Relaxed point defects in Tl2HfO3 (P21/m)

Each is one defect in a periodic cell, named by the atoms that it adds and removes. Nearby atoms may have rearranged, and its site needn't be the most stable one. Unless it was free, the lattice is the bulk crystal's, which may come from another functional.

One interstitial S atom (Hf8O24STl16, charge +4), loosely relaxed in HSE06:
49
Lattice="7.3871 -6.5548 0.307 -7.3871 -6.5548 -0.307 -5.4704 0 -8.958" pbc="T T T"
Tl -7.302 -7.367 -8.997
Tl -7.534 -10.68 -8.893
Tl -7.378 -4.093 -8.891
Tl 0.014 -7.388 -8.628
O -9.388 -5.69 -7.279
O -4.366 -10.271 -7.151
S -5.24 -9.014 -7.227
O -4.485 -4.174 -7.19
O -4.442 -0.771 -7.231
O -4.35 -7.769 -7.147
O -2.016 -5.786 -6.952
O -2.018 -2.485 -6.991
O -1.797 -9.018 -6.745
Tl -6.062 -5.711 -6.052
Tl -5.96 -2.45 -6.087
Hf -2.798 -0.83 -6.067
Hf -2.834 -4.112 -6.035
Hf -2.601 -10.648 -5.9
Hf -2.597 -7.389 -5.887
Tl 1.388 -5.76 -5.794
O -3.728 -2.453 -4.962
O -3.736 -12.222 -4.939
O -3.739 -5.828 -4.914
O -3.646 -9.018 -4.797
Tl -5.839 -8.98 -4.718
O -1.787 -4.131 -4.209
O -1.775 -0.784 -4.224
O -1.712 -10.668 -4.114
O -1.698 -7.356 -4.103
Hf -2.665 -2.46 -3.194
Tl -7.21 -7.244 -3.111
Hf -2.782 -5.722 -3.085
Tl 0.473 -7.379 -2.957
Tl 0.415 -10.626 -2.902
Hf -2.655 -9.011 -2.932
Hf 4.58 -5.746 -2.793
Tl 0.231 -4.206 -2.777
O -3.551 -4.039 -2.199
O -3.515 -10.668 -2.109
O -3.527 -7.359 -2.123
O -1.048 -2.433 -1.951
O -1.109 -12.354 -1.914
O 3.825 -7.43 -1.904
O -1.09 -5.678 -1.867
O -1.019 -9.001 -1.806
Tl 2.27 -9.013 -0.688
Tl -5.438 -5.757 -0.43
Tl 1.86 -5.719 -0.075
Tl 1.679 -2.473 -0.012

One interstitial S atom (Hf8O24STl16, charge +3, atomic moments summing to 0.7 μB), loosely relaxed in HSE06:
49
Lattice="7.3871 -6.5548 0.307 -7.3871 -6.5548 -0.307 -5.4704 0 -8.958" pbc="T T T"
Tl -7.474 -10.726 -9.019
Tl -3.744 -2.442 -8.86
Tl 0.263 -7.394 -8.691
S -5.078 -9.039 -7.674
O -9.511 -5.703 -7.228
O -4.585 -4.179 -7.188
O -4.597 -0.766 -7.167
O -4.495 -10.299 -7.066
O -4.502 -7.768 -7.08
O -2.138 -5.783 -6.932
O -2.095 -2.463 -6.88
O -1.915 -9.015 -6.801
Tl -6.163 -5.782 -6.008
Hf -2.996 -4.162 -5.97
Tl -6.111 -2.472 -6.011
Hf -2.992 -0.77 -5.968
Tl -7.414 -9.034 -5.875
Hf -2.685 -10.61 -5.822
Hf -2.701 -7.424 -5.827
Tl 1.289 -5.705 -5.679
O -3.792 -2.464 -4.87
O -3.763 -12.232 -4.846
O -3.632 -9.021 -4.781
O -3.762 -5.797 -4.846
O -1.722 -4.089 -4.268
O -1.728 -0.814 -4.26
O -1.666 -10.681 -4.115
O -1.67 -7.346 -4.125
Hf -2.537 -2.456 -3.164
Tl -6.722 -7.324 -3.081
Hf -2.622 -5.704 -3.063
Hf -2.645 -12.314 -3.049
Hf -2.693 -9.005 -2.97
Tl 0.483 -10.627 -2.777
Tl 0.512 -7.381 -2.827
Tl 0.756 -4.098 -2.776
O -3.427 -4.039 -2.172
O -3.485 -10.686 -2.103
O -3.463 -7.317 -2.097
O 3.949 -7.432 -1.863
O -1.005 -5.694 -1.859
O -0.933 -2.443 -1.933
O -1.044 -12.314 -1.834
O -1.054 -9.003 -1.797
Tl 2.634 -9.008 -0.51
Tl -5.332 -5.724 -0.379
Tl -1.895 -7.333 -0.103
Tl -1.629 -4.085 -0.067
Tl 1.911 -5.751 -0.027

One interstitial S atom (Hf8O24STl16, charge +2), relaxed in HSE06:
49
Lattice="7.3871 -6.5548 0.307 -7.3871 -6.5548 -0.307 -5.4704 0 -8.958" pbc="T T T"
Tl -7.119 -10.648 -9.023
Tl -7.135 -7.386 -9.002
Tl -7.487 -4.157 -9.006
Tl -3.683 -8.995 -8.859
S -5.117 -2.498 -7.718
O -4.55 -10.722 -7.174
O -4.526 -7.32 -7.171
O -9.498 -5.781 -7.233
O -4.434 -1.182 -7.151
O -4.448 -3.786 -7.077
O -2.03 -9.022 -6.863
O -2.083 -5.691 -6.91
O -1.845 -2.46 -6.733
Hf -2.942 -10.707 -5.969
Tl -6.071 -9.031 -6.018
Hf -2.919 -7.332 -5.967
Tl -6.038 -5.705 -6.005
Hf -2.721 -0.876 -5.85
Hf -2.708 -4.043 -5.836
Tl 1.312 -5.826 -5.703
Tl 0.154 -9.058 -5.486
O -3.762 -12.343 -4.851
O -3.759 -9.009 -4.872
O -3.75 -5.693 -4.849
O -3.664 -2.454 -4.787
O -1.736 -10.67 -4.245
O -1.715 -7.349 -4.238
O -1.685 -4.109 -4.109
O -1.691 -0.794 -4.126
Hf -2.635 -12.263 -3.057
Hf -2.538 -9.007 -3.15
Tl -6.882 -7.388 -3.146
Hf -2.649 -5.742 -3.049
Hf -2.71 -2.444 -2.983
Tl 0.737 -10.66 -2.74
Tl 0.66 -7.303 -2.749
Tl 0.479 -4.058 -2.741
O -3.426 -10.599 -2.18
O -3.427 -7.411 -2.189
O -3.501 -4.121 -2.104
O -0.937 -8.996 -1.911
O -1.016 -12.262 -1.849
O 3.9 -7.323 -1.794
O -1.051 -5.746 -1.823
O -1.078 -2.436 -1.807
Tl -4.706 -8.991 -0.692
Tl -5.512 -5.785 -0.316
Tl 2.002 -5.675 -0.007
Tl 5.5 -7.35 0.212

One interstitial S atom (Hf8O24STl16, charge +1, atomic moments summing to 0.8 μB), loosely relaxed in HSE06:
49
Lattice="7.3871 -6.5548 0.307 -7.3871 -6.5548 -0.307 -5.4704 0 -8.958" pbc="T T T"
Tl -11.605 -5.686 -9.139
Tl -7.493 -10.664 -8.931
Tl -6.658 -7.449 -8.903
Tl -7.425 -4.207 -8.95
Tl 0.055 -7.43 -8.692
O -9.346 -5.751 -7.163
O -4.437 -10.692 -7.125
O -4.401 -7.394 -7.082
O -4.447 -4.131 -7.091
O -4.451 -0.819 -7.125
O -1.969 -9.038 -6.856
O -1.973 -5.755 -6.853
O -1.963 -2.505 -6.841
Tl -5.998 -2.49 -6.055
Tl -5.969 -9.043 -6.026
Tl -5.946 -5.763 -6.004
Hf -2.763 -0.849 -5.967
Hf -2.775 -10.694 -5.941
Hf -2.775 -7.393 -5.908
Hf -2.796 -4.104 -5.93
Tl 1.39 -5.754 -5.609
O -3.724 -12.296 -4.842
O -3.737 -9.051 -4.836
O -3.723 -5.752 -4.816
O -3.729 -2.463 -4.849
O -1.728 -10.642 -4.117
O -1.786 -7.397 -4.069
O -1.722 -4.111 -4.123
O -1.749 -0.812 -4.141
Tl -6.934 -7.379 -3.186
Hf -2.65 -9.118 -3.083
Hf -2.627 -5.624 -3.064
Hf -2.707 -12.317 -3.027
Hf -2.69 -2.435 -3.044
Tl 0.499 -7.4 -2.919
Tl 0.526 -10.662 -2.796
Tl 0.552 -4.078 -2.755
O -3.664 -7.367 -2.158
O -3.515 -10.665 -2.105
O -3.517 -4.056 -2.146
O -1.082 -12.301 -1.844
O -1.107 -8.975 -1.778
O 3.873 -7.379 -1.786
O -1.034 -5.781 -1.835
O -1.065 -2.449 -1.847
S -3.746 -6.855 -0.605
Tl 1.993 -9.021 0.029
Tl 1.893 -5.752 0.076
Tl 1.647 -2.507 0.065

One interstitial S atom (Hf8O24STl16), loosely relaxed in HSE06:
49
Lattice="7.3871 -6.5548 0.307 -7.3871 -6.5548 -0.307 -5.4704 0 -8.958" pbc="T T T"
Tl -7.488 -10.661 -8.934
Tl -6.648 -7.473 -8.874
Tl -3.598 -5.75 -8.865
Tl -7.477 -4.251 -8.932
Tl 0.047 -7.437 -8.704
O -4.447 -10.638 -7.07
O -9.322 -5.743 -7.141
O -4.411 -4.132 -7.095
O -4.437 -0.846 -7.113
O -4.327 -7.382 -7.048
O -1.931 -9.044 -6.843
O -1.926 -5.739 -6.837
O -1.928 -2.504 -6.808
Tl -5.964 -2.492 -6.059
Tl -5.924 -9.016 -5.999
Tl -5.925 -5.765 -6.021
Hf -2.753 -0.844 -5.978
Hf -2.773 -10.687 -5.942
Hf -2.711 -7.386 -5.895
Hf -2.773 -4.107 -5.916
Tl 1.413 -5.753 -5.652
O -3.743 -12.3 -4.855
O -3.702 -9.027 -4.829
O -3.693 -5.753 -4.81
O -3.732 -2.472 -4.849
O -1.75 -10.662 -4.113
O -1.742 -7.393 -4.058
O -1.733 -4.11 -4.095
O -1.772 -0.813 -4.138
Tl -6.949 -7.374 -3.197
Hf -2.654 -9.106 -3.065
Hf -2.659 -5.648 -3.02
Hf -2.706 -2.436 -3.04
Tl 0.496 -7.388 -2.912
Tl 0.486 -10.669 -2.838
Tl 0.513 -4.074 -2.772
Hf 4.637 -5.767 -2.724
O -3.688 -7.399 -2.234
O -3.541 -10.658 -2.112
O -3.545 -4.05 -2.148
O -1.138 -12.304 -1.867
O -1.082 -9.01 -1.804
O 3.84 -7.388 -1.789
O -1.032 -5.762 -1.849
O -1.085 -2.446 -1.838
S -3.74 -6.877 -0.62
Tl -6.223 -5.665 -0.275
Tl 1.675 -2.474 0.041
Tl 1.949 -9.026 0.053

One interstitial S atom (Hf8O24STl16, charge -1, atomic moments summing to 0.4 μB), relaxed in HSE06:
49
Lattice="7.3871 -6.5548 0.307 -7.3871 -6.5548 -0.307 -5.4704 0 -8.958" pbc="T T T"
Tl -7.59 -10.683 -8.928
Tl -6.641 -7.469 -8.862
Tl -7.537 -4.207 -8.909
Tl 0.039 -7.438 -8.664
O -4.439 -10.62 -7.077
O -9.299 -5.727 -7.139
O -4.379 -4.143 -7.09
O -4.389 -0.88 -7.116
O -4.323 -7.379 -7.035
O -1.9 -9.033 -6.758
O -1.882 -5.75 -6.76
O -1.888 -2.518 -6.792
Hf -10.107 -7.398 -6.301
Tl -5.938 -5.754 -6.087
Tl -5.939 -2.482 -6.063
Tl -5.926 -9.028 -6.006
Hf -2.775 -10.683 -5.939
Hf -2.723 -7.383 -5.869
Hf -2.756 -4.115 -5.902
Tl 1.396 -5.755 -5.705
O -3.736 -12.31 -4.882
O -3.71 -2.465 -4.861
O -3.727 -9.028 -4.811
O -3.716 -5.744 -4.797
O -1.741 -0.81 -4.159
O -1.751 -10.654 -4.119
O -1.724 -4.123 -4.085
O -1.761 -7.392 -4.03
Tl -6.941 -7.364 -3.204
Hf -2.664 -9.107 -3.061
Hf -2.685 -2.429 -3.058
Hf -2.688 -5.647 -3.007
Tl 0.487 -7.381 -2.883
Tl 0.495 -10.654 -2.809
Hf 4.634 -5.77 -2.751
Tl 0.517 -4.1 -2.733
O -3.573 -10.671 -2.162
O -3.694 -7.405 -2.205
O -3.571 -4.027 -2.192
O -1.151 -12.308 -1.891
O 3.804 -7.39 -1.875
O -1.063 -2.423 -1.862
O -1.099 -9.026 -1.794
O -1.077 -5.752 -1.832
S -3.77 -6.841 -0.603
Tl -6.325 -5.653 -0.278
Tl 2.085 -9.033 0.007
Tl 1.723 -2.501 0.043
Tl 1.888 -5.801 0.063

One interstitial S atom (Hf8O24STl16, charge -2), relaxed in HSE06:
49
Lattice="7.3871 -6.5548 0.307 -7.3871 -6.5548 -0.307 -5.4704 0 -8.958" pbc="T T T"
Tl -10.917 -5.731 -9.148
Tl -8.007 -10.678 -8.956
Tl -7.775 -7.36 -9.022
Tl -7.137 -4.108 -9.004
Tl -3.77 -2.419 -8.802
Tl 0.232 -7.337 -8.666
Tl -5.779 -9.133 -7.564
O -4.388 -7.272 -7.191
O -4.248 -10.795 -7.138
O -9.306 -5.801 -7.053
O -4.473 -4.076 -7.143
O -4.515 -0.834 -7.025
O -1.901 -8.994 -6.863
O -1.996 -5.71 -6.795
O -2.118 -2.464 -6.818
Hf -2.706 -10.639 -5.91
Hf -2.814 -7.386 -5.944
Tl -6.203 -5.967 -5.93
Hf -2.89 -4.123 -5.891
Tl -6.032 -2.57 -5.908
Hf -2.861 -0.824 -5.853
Tl 1.412 -5.617 -5.757
S -6.74 -8.688 -5.222
O -3.632 -9.03 -4.923
O -3.808 -12.264 -4.829
O -3.825 -5.749 -4.827
O -3.774 -2.483 -4.755
O -1.759 -10.715 -4.061
O -1.782 -7.307 -4.12
O -1.822 -4.15 -4.091
O -1.879 -0.748 -4.039
Hf -2.806 -9.01 -3.073
Tl 0.655 -4.115 -3.058
Hf -2.769 -5.724 -3.026
Hf -2.575 -2.457 -3.03
Tl -6.64 -7.315 -2.909
Tl 0.345 -7.349 -2.817
Hf 4.555 -5.741 -2.685
Tl 0.272 -10.679 -2.641
O -3.783 -10.611 -2.298
O -3.713 -7.381 -2.267
O -3.505 -4.042 -2.048
O -1.238 -8.98 -1.849
O -0.986 -2.48 -1.799
O -1.344 -12.165 -1.664
O 3.855 -7.449 -1.725
O -1.231 -5.826 -1.716
Tl 2.371 -8.961 -0.305
Tl 1.592 -5.718 0.063

One interstitial Co atom (CoHf8O24Tl16, charge +3, atomic moments summing to 3.8 μB), loosely relaxed in r2SCAN+rVV10:
49
Lattice="7.3871 -6.5548 0.307 -7.3871 -6.5548 -0.307 -5.4704 0 -8.958" pbc="T T T"
Tl -7.149 -10.658 -8.996
Tl -7.162 -7.383 -8.979
Tl -7.262 -4.133 -8.98
Tl 0.207 -7.371 -8.7
O -4.482 -10.685 -7.199
O -4.491 -7.354 -7.194
O -9.358 -5.703 -7.22
O -4.445 -4.065 -7.005
O -4.425 -0.854 -7.026
O -1.978 -5.772 -6.909
O -1.947 -2.466 -6.865
O -1.96 -9.011 -6.841
Co -4.9 -2.455 -6.459
Hf -9.981 -7.323 -6.218
Tl -6.061 -9.022 -6.079
Hf -2.922 -10.68 -5.955
Hf -2.928 -7.353 -5.951
Tl -6.032 -5.737 -5.999
Hf -2.607 -4.153 -5.904
Tl 1.327 -5.742 -5.704
Tl -0.071 -9.024 -5.5
O -3.739 -2.451 -4.873
O -3.656 -12.293 -4.833
O -3.746 -9.017 -4.845
O -3.672 -5.735 -4.829
O -1.611 -10.566 -4.246
O -1.629 -7.443 -4.237
O -1.677 -4.073 -4.128
O -1.667 -0.84 -4.132
Tl -6.811 -7.402 -3.181
Hf -2.564 -9.011 -3.066
Hf -2.606 -12.29 -3.015
Hf -2.628 -5.731 -3.004
Hf -2.662 -2.456 -2.994
Tl 0.737 -10.678 -2.752
Tl 0.674 -7.325 -2.751
Tl 0.55 -4.077 -2.843
O -3.41 -10.627 -2.138
O -3.419 -7.399 -2.131
O -3.462 -4.12 -2.1
O -0.952 -12.276 -1.861
O -0.932 -9.008 -1.857
O 3.942 -7.333 -1.795
O -0.99 -5.738 -1.836
O -1.045 -2.457 -1.816
Tl 2.361 -2.46 -0.359
Tl -5.504 -5.751 -0.314
Tl 1.868 -9 0.009
Tl 1.975 -5.72 -0.018

One interstitial Co atom (CoHf8O24Tl16, charge +1, atomic moments summing to 2 μB), loosely relaxed in r2SCAN+rVV10:
49
Lattice="7.3871 -6.5548 0.307 -7.3871 -6.5548 -0.307 -5.4704 0 -8.958" pbc="T T T"
Tl -7.214 -10.679 -8.984
Tl -7.235 -7.38 -8.973
Tl -7.328 -4.113 -8.991
Tl 0.181 -7.412 -8.713
Co -4.941 -2.433 -7.366
O -4.48 -10.659 -7.162
O -4.497 -7.373 -7.161
O -9.406 -5.739 -7.193
O -4.484 -4.176 -7.156
O -4.488 -0.692 -7.121
O -2.034 -5.742 -6.882
O -1.98 -2.463 -6.89
O -1.961 -9.011 -6.821
Tl -6.047 -9.014 -6.084
Tl -6.046 -5.681 -6.047
Hf -2.881 -10.684 -5.935
Hf -2.898 -7.35 -5.936
Hf -2.786 -4.076 -5.925
Hf -2.78 -0.842 -5.926
Tl 1.336 -5.758 -5.724
Tl 0.208 -8.969 -5.495
O -3.742 -12.287 -4.824
O -3.755 -9.02 -4.824
O -3.761 -5.735 -4.831
O -3.713 -2.461 -4.841
O -1.684 -10.647 -4.195
O -1.708 -7.37 -4.191
O -1.726 -4.123 -4.154
O -1.716 -0.802 -4.161
Tl -6.882 -7.388 -3.233
Hf -2.542 -9.016 -3.095
Hf -2.641 -12.297 -3.04
Hf -2.659 -5.741 -3.04
Hf -2.708 -2.456 -3.04
Tl 0.485 -4.1 -2.89
Tl 0.696 -10.688 -2.745
Tl 0.658 -7.328 -2.716
O -3.416 -10.622 -2.122
O -3.438 -7.419 -2.112
O -3.505 -4.112 -2.135
O -1.045 -2.464 -1.866
O -1.002 -12.297 -1.838
O -0.946 -9.012 -1.842
O 3.902 -7.356 -1.817
O -1.038 -5.73 -1.826
Tl 2.356 -2.478 -0.512
Tl -5.524 -5.747 -0.273
Tl 1.9 -9.002 0.045
Tl 1.897 -5.707 0.029

One interstitial Co atom (CoHf8O24Tl16, charge -1), relaxed in r2SCAN+rVV10:
49
Lattice="7.3871 -6.5548 0.307 -7.3871 -6.5548 -0.307 -5.4704 0 -8.958" pbc="T T T"
Co -9.172 -6.578 -9.096
Tl -7.396 -10.718 -8.961
Tl -6.777 -7.47 -8.919
Tl -7.54 -4.261 -8.917
Tl 0.093 -7.476 -8.702
O -9.385 -5.79 -7.292
O -4.445 -10.641 -7.1
O -4.438 -4.168 -7.073
O -4.484 -0.87 -7.082
O -4.386 -7.396 -7.043
O -1.949 -9.046 -6.824
O -1.952 -5.779 -6.802
O -1.932 -2.559 -6.798
Tl -6 -2.525 -6.157
Tl -5.983 -9.049 -6.043
Tl -5.968 -5.77 -6.045
Hf -2.791 -0.892 -5.991
Hf -2.79 -10.688 -5.947
Hf -2.761 -7.409 -5.884
Hf -2.797 -4.153 -5.892
Tl 1.377 -5.763 -5.736
O -3.727 -12.312 -4.891
O -3.753 -2.477 -4.85
O -3.741 -9.059 -4.808
O -3.747 -5.784 -4.765
O -1.748 -0.818 -4.179
O -1.754 -10.653 -4.134
O -1.769 -7.398 -4.051
O -1.744 -4.122 -4.095
Tl -6.916 -7.384 -3.209
Hf -2.736 -12.303 -3.06
Hf -2.697 -2.447 -3.054
Hf -2.704 -9.024 -2.995
Hf -2.703 -5.71 -2.953
Tl 0.488 -10.66 -2.909
Tl 0.52 -7.389 -2.913
Tl 0.507 -4.074 -2.789
O -3.547 -10.665 -2.119
O -3.563 -4.043 -2.146
O -3.49 -7.366 -1.953
O -1.109 -12.314 -1.901
O -1.008 -5.728 -1.866
O -1.059 -2.433 -1.87
O -1.047 -9.071 -1.845
O 3.841 -7.378 -1.834
Tl -6.084 -5.667 -0.347
Tl 1.913 -8.981 0.014
Tl 2.045 -2.33 -0.027
Tl 1.808 -5.668 0.063

One interstitial Co atom (CoHf8O24Tl16, charge -3), loosely relaxed in r2SCAN+rVV10:
49
Lattice="7.3871 -6.5548 0.307 -7.3871 -6.5548 -0.307 -5.4704 0 -8.958" pbc="T T T"
Co -9.051 -8.126 -9.024
Tl -7.283 -4.045 -8.957
Tl -7.551 -10.489 -8.874
Tl -0.103 -7.219 -8.661
O -4.463 -10.593 -7.068
O -9.346 -5.647 -7.115
O -4.482 -0.741 -7.081
O -4.435 -7.379 -7.006
O -4.523 -4.142 -7.031
O -1.983 -2.41 -6.926
O -1.976 -8.965 -6.771
O -1.96 -5.702 -6.714
Hf -10.207 -7.311 -6.292
Tl -6.125 -2.377 -6.303
Tl -6.002 -8.977 -6.012
Tl -6.075 -5.735 -6.03
Hf -2.827 -10.61 -5.899
Hf -2.805 -7.337 -5.852
Hf -2.873 -4.059 -5.93
Tl 1.336 -5.69 -5.812
O -3.749 -2.411 -4.886
O -3.76 -12.258 -4.84
O -3.793 -5.704 -4.764
O -3.758 -8.988 -4.738
O -1.747 -0.816 -4.17
O -1.717 -10.632 -4.131
O -1.805 -4.082 -4.123
O -1.804 -7.347 -4.037
Hf -2.671 -12.291 -3.065
Tl -6.881 -7.385 -3.065
Hf -2.761 -2.445 -3.059
Hf -2.641 -9.028 -2.958
Hf -2.715 -5.711 -2.975
Tl 0.551 -10.68 -2.925
Tl 0.472 -4.063 -2.923
Tl 0.73 -7.369 -2.758
O -3.574 -10.679 -2.229
O -3.591 -4.072 -2.123
O -1.063 -12.298 -1.865
O -0.943 -9.09 -1.892
O -3.419 -7.388 -1.897
O 3.772 -7.35 -1.923
O -1.065 -5.597 -1.882
O -1.181 -2.408 -1.849
Tl -5.462 -5.99 -0.32
Tl 1.695 -2.891 -0.303
Tl -1.071 -7.316 -0.07
Tl 1.895 -5.848 -0.062
Tl 1.872 -9.12 0.048

One interstitial Co atom (CoHf8O24Tl16, charge -2, atomic moments summing to 0.8 μB), loosely relaxed in r2SCAN+rVV10:
49
Lattice="7.3871 -6.5548 0.307 -7.3871 -6.5548 -0.307 -5.4704 0 -8.958" pbc="T T T"
Co -9.174 -6.578 -9.102
Tl -7.442 -10.7 -8.945
Tl -6.778 -7.494 -8.861
Tl -7.575 -4.262 -8.906
Tl 0.199 -7.495 -8.692
O -9.386 -5.788 -7.281
O -4.442 -10.651 -7.095
O -4.464 -4.155 -7.05
O -4.484 -0.875 -7.067
O -4.373 -7.38 -7.041
O -1.935 -9.041 -6.79
O -1.942 -5.764 -6.784
O -1.936 -2.548 -6.777
Tl -6.02 -9.068 -6.117
Tl -5.987 -5.759 -6.052
Tl -6.022 -2.506 -6.109
Hf -2.804 -0.882 -5.984
Hf -2.798 -10.679 -5.939
Hf -2.758 -7.398 -5.887
Hf -2.81 -4.15 -5.889
Tl 1.368 -5.763 -5.752
O -3.732 -12.312 -4.889
O -3.74 -9.048 -4.809
O -3.754 -5.778 -4.763
O -3.757 -2.474 -4.835
O -1.74 -0.822 -4.182
O -1.753 -10.661 -4.135
O -1.762 -7.396 -4.055
O -1.737 -4.125 -4.109
Tl -6.896 -7.396 -3.202
Hf -2.735 -12.311 -3.057
Hf -2.684 -2.448 -3.056
Hf -2.694 -9.03 -3.006
Hf -2.691 -5.717 -2.961
Tl 0.53 -7.389 -2.889
Tl 0.528 -10.639 -2.827
Tl 0.528 -4.093 -2.838
O -3.557 -10.667 -2.154
O -3.558 -4.051 -2.169
O -3.493 -7.366 -1.969
O -1.121 -12.328 -1.903
O -1.049 -9.057 -1.851
O 3.835 -7.39 -1.856
O -1.01 -5.723 -1.877
O -1.03 -2.445 -1.895
Tl -6.094 -5.655 -0.397
Tl 1.949 -9.006 -0.001
Tl 2.078 -2.335 -0.037
Tl 1.699 -5.658 0.052

One interstitial Co atom (CoHf8O24Tl16, atomic moments summing to 1.2 μB), loosely relaxed in r2SCAN+rVV10:
49
Lattice="7.3871 -6.5548 0.307 -7.3871 -6.5548 -0.307 -5.4704 0 -8.958" pbc="T T T"
Co -9.175 -6.578 -9.105
Tl -7.459 -10.675 -8.952
Tl -7.434 -4.178 -8.966
Tl -6.683 -7.487 -8.95
Tl 0.041 -7.43 -8.693
O -9.405 -5.826 -7.356
O -4.46 -10.641 -7.096
O -4.381 -7.408 -7.062
O -4.427 -4.16 -7.101
O -4.501 -0.863 -7.083
O -1.944 -9.049 -6.832
O -1.943 -5.779 -6.813
O -1.953 -2.548 -6.822
Tl -6.024 -2.522 -6.152
Hf -2.802 -10.677 -5.953
Tl -5.986 -9.035 -6.027
Tl -5.952 -5.768 -6.047
Hf -2.813 -0.912 -5.965
Hf -2.762 -7.407 -5.891
Hf -2.798 -4.154 -5.902
Tl 1.356 -5.756 -5.699
O -3.708 -12.315 -4.904
O -3.731 -9.062 -4.812
O -3.742 -5.777 -4.778
O -3.754 -2.484 -4.847
O -1.751 -0.823 -4.167
O -1.761 -10.646 -4.133
O -1.739 -4.115 -4.098
O -1.784 -7.392 -4.041
Tl -6.929 -7.385 -3.203
Hf -2.73 -12.3 -3.055
Hf -2.69 -9.032 -2.992
Hf -2.68 -5.686 -2.981
Hf -2.696 -2.445 -3.043
Tl 0.495 -10.672 -2.919
Tl 0.541 -7.397 -2.939
Tl 0.53 -4.075 -2.793
O -3.549 -10.66 -2.113
O -3.541 -4.051 -2.123
O -1.111 -12.299 -1.883
O -1.031 -9.068 -1.85
O -3.474 -7.328 -1.897
O -0.992 -5.735 -1.863
O 3.837 -7.374 -1.826
O -1.068 -2.44 -1.844
Tl -6.196 -5.667 -0.303
Tl 1.965 -9.034 0.007
Tl 1.939 -2.421 0.023
Tl 1.855 -5.724 0.054

One interstitial Co atom (CoHf8O24Tl16, charge +2, atomic moments summing to 2.9 μB), loosely relaxed in r2SCAN+rVV10:
49
Lattice="7.3871 -6.5548 0.307 -7.3871 -6.5548 -0.307 -5.4704 0 -8.958" pbc="T T T"
Tl -7.173 -10.662 -9.004
Tl -7.204 -7.379 -8.988
Tl -7.238 -4.124 -9.002
Tl 0.244 -7.379 -8.71
O -4.493 -10.675 -7.19
O -4.51 -7.365 -7.186
O -9.356 -5.686 -7.211
O -4.347 -4.058 -7.077
O -4.364 -0.858 -7.071
O -1.973 -5.798 -6.905
O -1.878 -2.459 -6.857
O -2.006 -9.013 -6.845
Co -4.979 -2.47 -6.306
Hf -10.008 -7.332 -6.248
Tl -6.088 -9.023 -6.099
Tl -5.997 -5.643 -6.07
Hf -2.936 -10.687 -5.938
Hf -2.952 -7.347 -5.938
Hf -2.611 -4.145 -5.94
Tl 1.381 -5.828 -5.762
Tl -0.113 -8.998 -5.53
O -3.671 -12.295 -4.821
O -3.767 -9.018 -4.828
O -3.678 -5.727 -4.826
O -3.69 -2.463 -4.848
O -1.638 -10.565 -4.229
O -1.659 -7.447 -4.226
O -1.658 -4.09 -4.135
O -1.658 -0.824 -4.139
Tl -6.785 -7.386 -3.221
Hf -2.604 -12.301 -3.019
Hf -2.607 -9.015 -3.038
Hf -2.611 -5.726 -3.016
Hf -2.621 -2.454 -3.016
Tl 0.587 -4.085 -2.885
Tl 0.722 -10.669 -2.769
Tl 0.677 -7.335 -2.751
O -3.417 -10.649 -2.124
O -3.418 -7.377 -2.12
O -3.429 -4.107 -2.1
O -0.948 -12.277 -1.858
O -0.957 -9.006 -1.846
O 3.968 -7.353 -1.789
O -0.973 -5.734 -1.843
O -0.987 -2.456 -1.835
Tl -5.513 -5.757 -0.297
Tl 2.217 -2.459 -0.198
Tl 1.886 -9.001 0.009
Tl 1.922 -5.71 0.014

One interstitial Co atom (CoHf8O24Tl16, charge +3, atomic moments summing to 3.8 μB), loosely relaxed in HSE06:
49
Lattice="7.3871 -6.5548 0.307 -7.3871 -6.5548 -0.307 -5.4704 0 -8.958" pbc="T T T"
Tl -7.147 -10.659 -9.018
Tl -7.168 -7.391 -9
Tl -7.258 -4.137 -9.013
O -4.484 -10.687 -7.191
O -4.49 -7.356 -7.186
O -9.376 -5.706 -7.211
O -4.443 -4.04 -6.99
O -4.429 -0.88 -7.008
O -1.994 -5.766 -6.901
O -1.962 -9.012 -6.814
O -1.936 -2.464 -6.85
Co -4.914 -2.455 -6.407
Hf -9.995 -7.33 -6.218
Tl -6.057 -9.023 -6.086
Tl -6.027 -5.73 -6.013
Hf -2.938 -10.69 -5.94
Hf -2.942 -7.343 -5.936
Hf -2.617 -4.142 -5.906
Tl 1.325 -5.755 -5.717
Tl -0.119 -9.025 -5.502
O -3.733 -2.452 -4.861
O -3.653 -12.299 -4.827
O -3.748 -9.018 -4.843
O -3.664 -5.73 -4.826
O -1.612 -10.56 -4.255
O -1.631 -7.449 -4.245
O -1.678 -4.073 -4.134
O -1.668 -0.84 -4.139
Tl -6.817 -7.396 -3.197
Hf -2.555 -9.012 -3.073
Hf -2.598 -12.292 -3.023
Hf -2.618 -5.732 -3.014
Hf -2.652 -2.455 -3.002
Tl 0.546 -4.077 -2.858
Tl 0.737 -10.667 -2.754
Tl 0.67 -7.329 -2.754
O -3.398 -10.63 -2.148
O -3.407 -7.399 -2.14
O -3.444 -4.121 -2.11
O -0.95 -12.274 -1.87
O -0.935 -9.004 -1.859
O 3.962 -7.335 -1.8
O -0.987 -5.737 -1.846
O -1.037 -2.457 -1.826
Tl -5.501 -5.75 -0.286
Tl 2.367 -2.456 -0.348
Tl 1.866 -8.997 0.037
Tl 1.986 -5.714 0.003
Tl 5.686 -7.374 0.231
